Relaxed crystal structures

SbAsS3 (Pnma), relaxed in r2SCAN+rVV10:
{"group": "Pnma", "cell": {"a": 11.289, "b": 3.71, "c": 11.301}, "sites": [["Sb", "4c", 0.175, 0.25, 0.025], ["As", "4c", 0.0451, 0.25, 0.6256], ["S", "4c", 0.1185, 0.25, 0.4399], ["S", "4c", 0.3207, 0.25, 0.196], ["S", "4c", 0.4353, 0.25, 0.6268]]}

SbAsS3 (Pnma), relaxed in r2SCAN+rVV10:
{"group": "Pnma", "cell": {"a": 13.451, "b": 3.634, "c": 9.705}, "sites": [["As", "4c", 0.2202, 0.25, -0.0026], ["Sb", "4c", 0.0457, 0.25, 0.6625], ["S", "4c", 0.0935, 0.25, 0.4166], ["S", "4c", 0.3058, 0.25, 0.1981], ["S", "4c", 0.3867, 0.25, 0.549]]}

Sb2S3 (Pnma), relaxed in r2SCAN+rVV10:
{"group": "Pnma", "cell": {"a": 13.681, "b": 3.796, "c": 9.929}, "sites": [["Sb", "4c", 0.2203, 0.25, -0.0036], ["Sb", "4c", 0.0408, 0.25, 0.6601], ["S", "4c", 0.0935, 0.25, 0.4218], ["S", "4c", 0.3209, 0.25, 0.2053], ["S", "4c", 0.3863, 0.25, 0.5736]]}

Sb2AsSe2 (C2/m), relaxed in r2SCAN+rVV10:
{"group": "C2/m", "cell": {"a": 11.144, "b": 4.035, "c": 12.978, "beta": 114.29}, "sites": [["Sb", "4i", 0.0875, 0, 0.3982], ["Sb", "4i", 0.288, 0, 0.837], ["As", "4i", 0.1145, 0, 0.0117], ["Se", "4i", 0.328, 0, 0.4207], ["Se", "4i", 0.4805, 0, 0.77]]}

Sb2AsS2 (C2/m), relaxed in r2SCAN+rVV10:
{"group": "C2/m", "cell": {"a": 10.886, "b": 3.95, "c": 12.545, "beta": 114.53}, "sites": [["Sb", "4i", 0.0898, 0, 0.3989], ["Sb", "4i", 0.2802, 0, 0.8301], ["As", "4i", 0.1167, 0, 0.0116], ["S", "4i", 0.3249, 0, 0.4253], ["S", "4i", 0.4667, 0, 0.7631]]}

Sb3AsTe3 (R-3m), relaxed in r2SCAN+rVV10:
{"group": "R-3m", "cell": {"a": 4.214, "c": 83.481}, "sites": [["Sb", "6c", 0, 0, 0.0281], ["Sb", "6c", 0, 0, 0.2536], ["Sb", "6c", 0, 0, 0.4612], ["As", "6c", 0, 0, 0.3211], ["Te", "6c", 0, 0, 0.1038], ["Te", "6c", 0, 0, 0.1848], ["Te", "6c", 0, 0, 0.3923]]}

Sb3AsTe3 (R3m), relaxed in r2SCAN+rVV10:
{"group": "R3m", "cell": {"a": 4.225, "c": 41.194}, "sites": [["Te", "3a", 0, 0, 0], ["Sb", "3a", 0, 0, 0.7147], ["Te", "3a", 0, 0, 0.4237], ["Sb", "3a", 0, 0, 0.1518], ["As", "3a", 0, 0, 0.8509], ["Te", "3a", 0, 0, 0.5757], ["Sb", "3a", 0, 0, 0.284]]}
